Relaxed surfaces of Ga2O3 (Ia-3)

Miller indices refer to the conventional cell with roughly a = 9.2 Å. A slab's termination, or an adsorbate's site, needn't be the most stable one. Unless it was free, the lattice is the bulk crystal's, which may come from another functional.

A (111) slab with OH added as an adsorbate (48 Ga, 1 H and 73 O atoms, net moment 1 μB), relaxed in r2SCAN with the first 68 atoms held:
122
Lattice="13.1009 0 0 6.5505 11.3457 0 0 0 21.2396" pbc="T T F"
O 5.037 2.789 5.612
O 8.167 2.967 5.612
O 6.448 5.589 5.612
O 6.788 0.046 5.988
O 3.197 5.444 5.988
O 9.667 5.855 5.988
O 13.267 5.742 6.119
O 11.44 8.331 6.119
O 14.596 8.619 6.119
O 14.818 3.048 6.207
O 8.332 8.334 6.207
O 16.153 11.309 6.207
Ga 6.55 3.782 6.31
Ga 11.444 6.419 6.495
Ga 14.921 6.701 6.495
Ga 12.938 9.571 6.495
Ga 5.234 1.126 6.605
Ga 8.21 1.253 6.559
Ga 3.53 3.609 6.559
Ga 9.509 3.97 6.605
Ga 4.908 6.25 6.605
Ga 7.911 6.484 6.559
Ga 13.176 3.85 6.735
Ga 9.847 9.355 6.735
Ga 16.279 9.486 6.735
O 12.712 1.796 6.765
O 18.29 10.111 6.765
O 8.301 10.784 6.765
Ga 11.196 0.71 6.937
Ga 1.568 1.295 6.937
Ga 6.888 9.34 6.937
O 11.347 4.393 7.133
O 16.724 7.63 7.133
O 11.232 10.668 7.133
O 3.556 1.75 7.424
O 9.807 2.205 7.424
O 6.288 7.391 7.424
O 6.624 2.057 7.589
O 5.02 4.581 7.589
O 8.008 4.708 7.589
O 11.558 6.714 8.404
O 14.609 6.652 8.404
O 13.136 9.325 8.404
O 13.423 3.871 8.658
O 9.742 9.131 8.658
O 16.138 9.689 8.658
O 11.419 0.594 8.863
O 1.355 1.16 8.863
O 6.877 9.592 8.863
O 8.38 0.695 9.007
O 2.963 3.741 9.007
O 8.309 6.91 9.007
Ga 11.674 4.831 9.13
Ga 16.181 7.695 9.13
Ga 11.448 10.166 9.13
Ga 12.793 2.001 9.304
Ga 18.072 10.079 9.304
Ga 8.437 10.612 9.304
Ga 6.858 1.781 9.435
Ga 3.275 1.891 9.37
Ga 9.826 1.891 9.37
Ga 4.664 4.516 9.435
Ga 8.129 5.049 9.435
Ga 6.55 7.564 9.37
Ga 13.101 7.564 9.37
Ga 14.754 4.962 9.61
Ga 10.021 7.433 9.61
Ga 14.528 10.296 9.61
O 3.602 0.045 9.722
O 11.274 3.088 9.745
O 4.792 8.223 9.77
O 5.181 2.631 9.862
O 8.251 3.207 9.852
O 6.217 5.545 9.877
O 10.071 5.452 10.09
O 16.466 5.993 10.077
O 12.832 11.243 10.185
O 13.057 5.786 10.337
O 14.622 8.319 10.323
O 11.59 8.476 10.333
O 8.091 10.553 11.145
O 13.015 1.718 11.155
O 18.112 10.422 11.199
O 9.808 1.644 11.332
O 3.011 2.019 11.327
O 6.836 7.742 11.298
O 15.053 10.551 11.409
O 14.974 4.435 11.591
O 9.481 7.525 11.616
Ga 4.99 2.488 11.792
Ga 8.464 3.122 11.785
Ga 6.205 5.805 11.8
O 6.931 2.061 11.869
O 4.797 4.366 11.993
O 7.908 5.047 11.972
Ga 9.933 5.68 12.012
Ga 16.359 5.749 11.995
Ga 5.222 8.669 12.039
Ga 14.42 2.641 12.135
Ga 8.203 8.906 12.137
Ga 6.67 0.036 12.234
Ga 3.058 0.193 12.218
Ga 11.434 2.569 12.173
Ga 13.248 5.538 12.241
Ga 11.291 8.465 12.236
Ga 14.633 8.603 12.212
Ga 9.941 0.016 12.376
Ga 13.052 0.007 12.401
O 10.054 3.867 12.549
O 4.747 6.852 12.495
O 4.884 0.768 12.597
O 11.617 6.537 12.621
O 14.747 6.742 12.649
O 12.959 9.399 12.627
O 12.866 3.734 12.757
O 16.39 9.234 12.756
O 9.916 9.707 12.768
O 1.499 0.985 13.122
O 6.633 9.544 13.102
O 11.468 0.871 13.161
O 8.253 0.272 13.507
H 8.194 0.723 14.353

A (111) slab with OH added as an adsorbate (48 Ga, 1 H and 73 O atoms, net moment 1 μB), relaxed in r2SCAN with the first 68 atoms held:
122
Lattice="13.1009 0 0 6.5505 11.3457 0 0 0 21.2396" pbc="T T F"
O 5.037 2.789 5.612
O 8.167 2.967 5.612
O 6.448 5.589 5.612
O 6.788 0.046 5.988
O 3.197 5.444 5.988
O 9.667 5.855 5.988
O 13.267 5.742 6.119
O 11.44 8.331 6.119
O 14.596 8.619 6.119
O 14.818 3.048 6.207
O 8.332 8.334 6.207
O 16.153 11.309 6.207
Ga 6.55 3.782 6.31
Ga 11.444 6.419 6.495
Ga 14.921 6.701 6.495
Ga 12.938 9.571 6.495
Ga 5.234 1.126 6.605
Ga 8.21 1.253 6.559
Ga 3.53 3.609 6.559
Ga 9.509 3.97 6.605
Ga 4.908 6.25 6.605
Ga 7.911 6.484 6.559
Ga 13.176 3.85 6.735
Ga 9.847 9.355 6.735
Ga 16.279 9.486 6.735
O 12.712 1.796 6.765
O 18.29 10.111 6.765
O 8.301 10.784 6.765
Ga 11.196 0.71 6.937
Ga 1.568 1.295 6.937
Ga 6.888 9.34 6.937
O 11.347 4.393 7.133
O 16.724 7.63 7.133
O 11.232 10.668 7.133
O 3.556 1.75 7.424
O 9.807 2.205 7.424
O 6.288 7.391 7.424
O 6.624 2.057 7.589
O 5.02 4.581 7.589
O 8.008 4.708 7.589
O 11.558 6.714 8.404
O 14.609 6.652 8.404
O 13.136 9.325 8.404
O 13.423 3.871 8.658
O 9.742 9.131 8.658
O 16.138 9.689 8.658
O 11.419 0.594 8.863
O 1.355 1.16 8.863
O 6.877 9.592 8.863
O 8.38 0.695 9.007
O 2.963 3.741 9.007
O 8.309 6.91 9.007
Ga 11.674 4.831 9.13
Ga 16.181 7.695 9.13
Ga 11.448 10.166 9.13
Ga 12.793 2.001 9.304
Ga 18.072 10.079 9.304
Ga 8.437 10.612 9.304
Ga 6.858 1.781 9.435
Ga 3.275 1.891 9.37
Ga 9.826 1.891 9.37
Ga 4.664 4.516 9.435
Ga 8.129 5.049 9.435
Ga 6.55 7.564 9.37
Ga 13.101 7.564 9.37
Ga 14.754 4.962 9.61
Ga 10.021 7.433 9.61
Ga 14.528 10.296 9.61
O 3.587 0.041 9.738
O 11.271 3.084 9.733
O 4.791 8.222 9.719
O 5.203 2.633 9.895
O 8.245 3.173 9.867
O 6.215 5.538 9.914
O 10.077 5.433 10.071
O 16.452 5.991 10.07
O 12.774 11.266 10.078
O 13.063 5.8 10.336
O 14.644 8.416 10.339
O 11.594 8.477 10.335
O 13.03 1.732 11.155
O 18.178 10.42 11.153
O 8.079 10.543 11.153
O 9.853 1.571 11.319
O 2.997 2.039 11.314
O 6.805 7.746 11.312
O 14.97 4.463 11.604
O 9.485 7.483 11.605
O 14.847 10.746 11.597
Ga 4.986 2.509 11.819
Ga 8.514 2.99 11.785
O 7.987 4.954 11.795
Ga 6.198 5.845 11.894
O 6.954 1.986 12.006
O 4.811 4.359 12.045
Ga 9.973 5.63 11.993
Ga 16.333 5.788 11.995
Ga 13.021 11.284 12.004
Ga 14.43 2.657 12.136
Ga 8.183 8.86 12.143
Ga 16.687 11.155 12.149
Ga 3.022 0.171 12.173
Ga 11.471 2.528 12.209
Ga 13.272 5.559 12.247
Ga 11.275 8.428 12.242
Ga 5.17 8.666 12.184
Ga 14.75 8.718 12.251
Ga 6.559 11.344 12.434
O 4.832 0.744 12.532
O 4.679 6.857 12.48
O 10.07 3.803 12.557
O 11.617 6.505 12.623
O 14.741 6.806 12.623
O 12.927 9.394 12.621
O 9.898 9.679 12.749
O 12.883 3.737 12.772
O 16.513 9.307 12.786
O 11.491 0.816 13.134
O 1.521 0.993 13.128
O 6.642 9.545 13.129
O 7.217 5.989 13.578
H 7.126 5.21 14.144

A (111) slab with OH added as an adsorbate (48 Ga, 1 H and 73 O atoms, net moment 1 μB), relaxed in r2SCAN with the first 68 atoms held:
122
Lattice="13.1009 0 0 6.5505 11.3457 0 0 0 21.2396" pbc="T T F"
O 5.037 2.789 5.612
O 8.167 2.967 5.612
O 6.448 5.589 5.612
O 6.788 0.046 5.988
O 3.197 5.444 5.988
O 9.667 5.855 5.988
O 13.267 5.742 6.119
O 11.44 8.331 6.119
O 14.596 8.619 6.119
O 14.818 3.048 6.207
O 8.332 8.334 6.207
O 16.153 11.309 6.207
Ga 6.55 3.782 6.31
Ga 11.444 6.419 6.495
Ga 14.921 6.701 6.495
Ga 12.938 9.571 6.495
Ga 5.234 1.126 6.605
Ga 8.21 1.253 6.559
Ga 3.53 3.609 6.559
Ga 9.509 3.97 6.605
Ga 4.908 6.25 6.605
Ga 7.911 6.484 6.559
Ga 13.176 3.85 6.735
Ga 9.847 9.355 6.735
Ga 16.279 9.486 6.735
O 12.712 1.796 6.765
O 18.29 10.111 6.765
O 8.301 10.784 6.765
Ga 11.196 0.71 6.937
Ga 1.568 1.295 6.937
Ga 6.888 9.34 6.937
O 11.347 4.393 7.133
O 16.724 7.63 7.133
O 11.232 10.668 7.133
O 3.556 1.75 7.424
O 9.807 2.205 7.424
O 6.288 7.391 7.424
O 6.624 2.057 7.589
O 5.02 4.581 7.589
O 8.008 4.708 7.589
O 11.558 6.714 8.404
O 14.609 6.652 8.404
O 13.136 9.325 8.404
O 13.423 3.871 8.658
O 9.742 9.131 8.658
O 16.138 9.689 8.658
O 11.419 0.594 8.863
O 1.355 1.16 8.863
O 6.877 9.592 8.863
O 8.38 0.695 9.007
O 2.963 3.741 9.007
O 8.309 6.91 9.007
Ga 11.674 4.831 9.13
Ga 16.181 7.695 9.13
Ga 11.448 10.166 9.13
Ga 12.793 2.001 9.304
Ga 18.072 10.079 9.304
Ga 8.437 10.612 9.304
Ga 6.858 1.781 9.435
Ga 3.275 1.891 9.37
Ga 9.826 1.891 9.37
Ga 4.664 4.516 9.435
Ga 8.129 5.049 9.435
Ga 6.55 7.564 9.37
Ga 13.101 7.564 9.37
Ga 14.754 4.962 9.61
Ga 10.021 7.433 9.61
Ga 14.528 10.296 9.61
O 3.587 0.033 9.726
O 4.794 8.201 9.701
O 11.278 3.085 9.765
O 5.194 2.611 9.856
O 8.249 3.193 9.875
O 6.22 5.519 9.926
O 10.065 5.436 10.076
O 12.777 11.258 10.079
O 16.4 6.019 10.242
O 13.034 5.816 10.332
O 14.587 8.361 10.302
O 11.581 8.479 10.336
O 13.07 1.766 11.136
O 6.862 7.889 11.22
O 18.051 10.412 11.24
O 8.078 10.599 11.155
O 9.851 1.606 11.318
O 3.05 1.993 11.301
O 14.782 4.312 11.52
O 14.912 10.629 11.505
O 9.471 7.499 11.594
Ga 5.061 2.405 11.805
Ga 8.52 3.042 11.801
O 7.024 1.9 11.922
Ga 6.208 5.496 11.886
O 7.978 4.962 11.999
Ga 9.913 5.651 11.999
Ga 13.103 11.274 12.007
Ga 11.497 2.566 12.086
Ga 14.515 2.553 12.101
O 4.938 4.17 12.075
Ga 16.398 6.575 12.102
Ga 5.31 8.622 12.102
Ga 8.202 8.906 12.107
Ga 3.071 0.154 12.169
Ga 13.196 5.655 12.237
Ga 11.256 8.442 12.233
Ga 14.655 8.773 12.19
O 16.499 8.457 12.324
Ga 16.648 11.326 12.287
Ga 0.025 0.011 12.481
O 4.881 0.687 12.536
O 10.139 3.833 12.516
O 11.562 6.541 12.648
O 12.902 9.408 12.615
O 12.941 3.836 12.739
O 5.074 6.705 12.671
O 14.604 6.794 12.685
O 9.895 9.682 12.751
O 1.575 0.983 13.149
O 11.633 0.972 13.126
O 6.668 9.563 13.146
O 15.79 10.923 13.845
H 16.332 11.12 14.615

A (111) slab (48 Ga and 72 O atoms), relaxed in r2SCAN with the first 68 atoms held:
120
Lattice="13.1009 0 0 6.5505 11.3457 0 0 0 21.2396" pbc="T T F"
O 5.037 2.789 5.612
O 8.167 2.967 5.612
O 6.448 5.589 5.612
O 6.788 0.046 5.988
O 3.197 5.444 5.988
O 9.667 5.855 5.988
O 13.267 5.742 6.119
O 11.44 8.331 6.119
O 14.596 8.619 6.119
O 14.818 3.048 6.207
O 8.332 8.334 6.207
O 16.153 11.309 6.207
Ga 6.55 3.782 6.31
Ga 11.444 6.419 6.495
Ga 14.921 6.701 6.495
Ga 12.938 9.571 6.495
Ga 5.234 1.126 6.605
Ga 8.21 1.253 6.559
Ga 3.53 3.609 6.559
Ga 9.509 3.97 6.605
Ga 4.908 6.25 6.605
Ga 7.911 6.484 6.559
Ga 13.176 3.85 6.735
Ga 9.847 9.355 6.735
Ga 16.279 9.486 6.735
O 12.712 1.796 6.765
O 18.29 10.111 6.765
O 8.301 10.784 6.765
Ga 11.196 0.71 6.937
Ga 1.568 1.295 6.937
Ga 6.888 9.34 6.937
O 11.347 4.393 7.133
O 16.724 7.63 7.133
O 11.232 10.668 7.133
O 3.556 1.75 7.424
O 9.807 2.205 7.424
O 6.288 7.391 7.424
O 6.624 2.057 7.589
O 5.02 4.581 7.589
O 8.008 4.708 7.589
O 11.558 6.714 8.404
O 14.609 6.652 8.404
O 13.136 9.325 8.404
O 13.423 3.871 8.658
O 9.742 9.131 8.658
O 16.138 9.689 8.658
O 11.419 0.594 8.863
O 1.355 1.16 8.863
O 6.877 9.592 8.863
O 8.38 0.695 9.007
O 2.963 3.741 9.007
O 8.309 6.91 9.007
Ga 11.674 4.831 9.13
Ga 16.181 7.695 9.13
Ga 11.448 10.166 9.13
Ga 12.793 2.001 9.304
Ga 18.072 10.079 9.304
Ga 8.437 10.612 9.304
Ga 6.858 1.781 9.435
Ga 3.275 1.891 9.37
Ga 9.826 1.891 9.37
Ga 4.664 4.516 9.435
Ga 8.129 5.049 9.435
Ga 6.55 7.564 9.37
Ga 13.101 7.564 9.37
Ga 14.754 4.962 9.61
Ga 10.021 7.433 9.61
Ga 14.528 10.296 9.61
O 3.589 0.041 9.733
O 11.272 3.087 9.733
O 4.792 8.219 9.735
O 5.196 2.622 9.879
O 8.232 3.189 9.878
O 6.223 5.535 9.877
O 10.064 5.438 10.081
O 16.461 5.996 10.081
O 12.779 11.258 10.083
O 13.065 5.802 10.335
O 14.644 8.415 10.336
O 11.593 8.476 10.336
O 13.027 1.726 11.151
O 18.192 10.422 11.151
O 8.082 10.548 11.15
O 9.843 1.579 11.316
O 2.994 2.032 11.315
O 6.814 7.737 11.315
O 14.971 4.459 11.606
O 9.478 7.497 11.607
O 14.855 10.738 11.608
Ga 4.983 2.488 11.805
Ga 8.455 3.072 11.804
Ga 6.213 5.788 11.803
O 6.938 1.988 11.981
O 4.8 4.344 11.978
O 7.911 5.017 11.977
Ga 9.923 5.643 12.005
Ga 16.355 5.772 12.004
Ga 13.026 11.28 12.008
Ga 14.417 2.657 12.134
Ga 8.193 8.879 12.133
Ga 16.691 11.159 12.135
Ga 3.019 0.174 12.182
Ga 11.44 2.531 12.181
Ga 13.264 5.557 12.244
Ga 11.281 8.427 12.245
Ga 5.19 8.644 12.178
Ga 14.757 8.709 12.245
Ga 13.1 0.002 12.429
O 4.831 0.734 12.535
O 10.05 3.82 12.534
O 4.769 6.796 12.531
O 11.606 6.509 12.62
O 14.763 6.797 12.621
O 12.934 9.386 12.622
O 12.864 3.736 12.752
O 16.535 9.273 12.752
O 9.903 9.684 12.753
O 11.483 0.817 13.129
O 1.513 0.994 13.128
O 6.652 9.54 13.126

A (111) slab (48 Ga and 72 O atoms), relaxed in HSE06+D4 with the first 68 atoms held:
120
Lattice="13.1009 0 0 6.5505 11.3457 0 0 0 21.2396" pbc="T T F"
O 5.037 2.789 5.612
O 8.167 2.967 5.612
O 6.448 5.589 5.612
O 6.788 0.046 5.988
O 3.197 5.444 5.988
O 9.667 5.855 5.988
O 13.267 5.742 6.119
O 11.44 8.331 6.119
O 14.596 8.619 6.119
O 14.818 3.048 6.207
O 8.332 8.334 6.207
O 16.153 11.309 6.207
Ga 6.55 3.782 6.31
Ga 11.444 6.419 6.495
Ga 14.921 6.701 6.495
Ga 12.938 9.571 6.495
Ga 5.234 1.126 6.605
Ga 8.21 1.253 6.559
Ga 3.53 3.609 6.559
Ga 9.509 3.97 6.605
Ga 4.908 6.25 6.605
Ga 7.911 6.484 6.559
Ga 13.176 3.85 6.735
Ga 9.847 9.355 6.735
Ga 16.279 9.486 6.735
O 12.712 1.796 6.765
O 18.29 10.111 6.765
O 8.301 10.784 6.765
Ga 11.196 0.71 6.937
Ga 1.568 1.295 6.937
Ga 6.888 9.34 6.937
O 11.347 4.393 7.133
O 16.724 7.63 7.133
O 11.232 10.668 7.133
O 3.556 1.75 7.424
O 9.807 2.205 7.424
O 6.288 7.391 7.424
O 6.624 2.057 7.589
O 5.02 4.581 7.589
O 8.008 4.708 7.589
O 11.558 6.714 8.404
O 14.609 6.652 8.404
O 13.136 9.325 8.404
O 13.423 3.871 8.658
O 9.742 9.131 8.658
O 16.138 9.689 8.658
O 11.419 0.594 8.863
O 1.355 1.16 8.863
O 6.877 9.592 8.863
O 8.38 0.695 9.007
O 2.963 3.741 9.007
O 8.309 6.91 9.007
Ga 11.674 4.831 9.13
Ga 16.181 7.695 9.13
Ga 11.448 10.166 9.13
Ga 12.793 2.001 9.304
Ga 18.072 10.079 9.304
Ga 8.437 10.612 9.304
Ga 6.858 1.781 9.435
Ga 3.275 1.891 9.37
Ga 9.826 1.891 9.37
Ga 4.664 4.516 9.435
Ga 8.129 5.049 9.435
Ga 6.55 7.564 9.37
Ga 13.101 7.564 9.37
Ga 14.754 4.962 9.61
Ga 10.021 7.433 9.61
Ga 14.528 10.296 9.61
O 3.586 0.038 9.736
O 11.276 3.086 9.736
O 4.79 8.222 9.736
O 5.195 2.619 9.858
O 8.236 3.189 9.858
O 6.221 5.538 9.858
O 10.064 5.436 10.063
O 16.462 5.998 10.063
O 12.776 11.257 10.063
O 13.064 5.803 10.319
O 14.644 8.413 10.319
O 11.594 8.476 10.319
O 13.029 1.722 11.134
O 18.196 10.423 11.134
O 8.078 10.546 11.134
O 9.84 1.577 11.296
O 2.996 2.035 11.296
O 6.815 7.733 11.296
O 14.974 4.459 11.581
O 9.475 7.494 11.581
O 14.853 10.739 11.581
Ga 4.987 2.486 11.769
Ga 8.455 3.076 11.769
Ga 6.21 5.784 11.769
O 6.942 1.988 11.93
O 4.801 4.34 11.93
O 7.908 5.018 11.93
Ga 9.926 5.641 11.972
Ga 16.353 5.776 11.972
Ga 13.023 11.274 11.972
Ga 3.024 0.175 12.137
Ga 11.438 2.532 12.137
Ga 14.416 2.655 12.099
Ga 5.19 8.639 12.137
Ga 8.192 8.879 12.099
Ga 16.694 11.157 12.099
Ga 13.261 5.558 12.214
Ga 11.284 8.429 12.214
Ga 14.758 8.705 12.214
Ga 0 0 12.405
O 4.837 0.737 12.495
O 10.044 3.82 12.495
O 4.77 6.788 12.495
O 11.604 6.512 12.584
O 14.76 6.793 12.584
O 12.939 9.386 12.584
O 12.862 3.739 12.7
O 16.532 9.27 12.7
O 9.908 9.683 12.7
O 11.482 0.818 13.085
O 1.518 0.993 13.085
O 6.652 9.535 13.085

A (111) slab with OH added as an adsorbate (48 Ga, 1 H and 73 O atoms, net moment 1 μB), relaxed in HSE06+D4 with the first 68 atoms held:
122
Lattice="13.1009 0 0 6.5505 11.3457 0 0 0 21.2396" pbc="T T F"
O 5.037 2.789 5.612
O 8.167 2.967 5.612
O 6.448 5.589 5.612
O 6.788 0.046 5.988
O 3.197 5.444 5.988
O 9.667 5.855 5.988
O 13.267 5.742 6.119
O 11.44 8.331 6.119
O 14.596 8.619 6.119
O 14.818 3.048 6.207
O 8.332 8.334 6.207
O 16.153 11.309 6.207
Ga 6.55 3.782 6.31
Ga 11.444 6.419 6.495
Ga 14.921 6.701 6.495
Ga 12.938 9.571 6.495
Ga 5.234 1.126 6.605
Ga 8.21 1.253 6.559
Ga 3.53 3.609 6.559
Ga 9.509 3.97 6.605
Ga 4.908 6.25 6.605
Ga 7.911 6.484 6.559
Ga 13.176 3.85 6.735
Ga 9.847 9.355 6.735
Ga 16.279 9.486 6.735
O 12.712 1.796 6.765
O 18.29 10.111 6.765
O 8.301 10.784 6.765
Ga 11.196 0.71 6.937
Ga 1.568 1.295 6.937
Ga 6.888 9.34 6.937
O 11.347 4.393 7.133
O 16.724 7.63 7.133
O 11.232 10.668 7.133
O 3.556 1.75 7.424
O 9.807 2.205 7.424
O 6.288 7.391 7.424
O 6.624 2.057 7.589
O 5.02 4.581 7.589
O 8.008 4.708 7.589
O 11.558 6.714 8.404
O 14.609 6.652 8.404
O 13.136 9.325 8.404
O 13.423 3.871 8.658
O 9.742 9.131 8.658
O 16.138 9.689 8.658
O 11.419 0.594 8.863
O 1.355 1.16 8.863
O 6.877 9.592 8.863
O 8.38 0.695 9.007
O 2.963 3.741 9.007
O 8.309 6.91 9.007
Ga 11.674 4.831 9.13
Ga 16.181 7.695 9.13
Ga 11.448 10.166 9.13
Ga 12.793 2.001 9.304
Ga 18.072 10.079 9.304
Ga 8.437 10.612 9.304
Ga 6.858 1.781 9.435
Ga 3.275 1.891 9.37
Ga 9.826 1.891 9.37
Ga 4.664 4.516 9.435
Ga 8.129 5.049 9.435
Ga 6.55 7.564 9.37
Ga 13.101 7.564 9.37
Ga 14.754 4.962 9.61
Ga 10.021 7.433 9.61
Ga 14.528 10.296 9.61
O 3.6 0.04 9.725
O 5.175 2.624 9.836
O 11.28 3.088 9.753
O 8.258 3.212 9.826
O 4.794 8.226 9.772
O 6.216 5.546 9.857
O 10.072 5.452 10.072
O 16.47 5.996 10.059
O 12.838 11.231 10.178
O 13.054 5.784 10.321
O 14.619 8.305 10.3
O 11.589 8.474 10.316
O 13.018 1.714 11.137
O 8.081 10.555 11.128
O 18.087 10.414 11.192
O 9.798 1.657 11.301
O 3.01 2.02 11.306
O 6.843 7.74 11.278
O 15.099 10.491 11.401
O 14.98 4.434 11.564
O 9.479 7.522 11.592
Ga 8.458 3.134 11.744
O 6.932 2.064 11.8
Ga 4.993 2.484 11.753
Ga 6.201 5.791 11.766
O 4.796 4.357 11.939
O 7.903 5.046 11.926
Ga 9.943 5.681 11.978
Ga 16.357 5.755 11.96
Ga 5.238 8.654 12.001
Ga 11.433 2.584 12.124
Ga 14.42 2.642 12.1
Ga 8.205 8.909 12.102
Ga 6.659 0.025 12.184
Ga 3.06 0.196 12.174
Ga 13.246 5.545 12.21
Ga 11.292 8.467 12.204
Ga 14.628 8.606 12.17
Ga 9.944 0.039 12.3
Ga 13.052 0.01 12.38
O 10.046 3.871 12.508
O 4.759 6.834 12.461
O 4.887 0.773 12.554
O 11.615 6.541 12.587
O 14.742 6.739 12.609
O 12.957 9.396 12.586
O 12.865 3.741 12.703
O 9.919 9.709 12.714
O 16.406 9.152 12.752
O 11.457 0.88 13.106
O 1.501 0.989 13.082
O 6.635 9.544 13.06
O 8.229 0.286 13.442
H 8.154 0.736 14.285
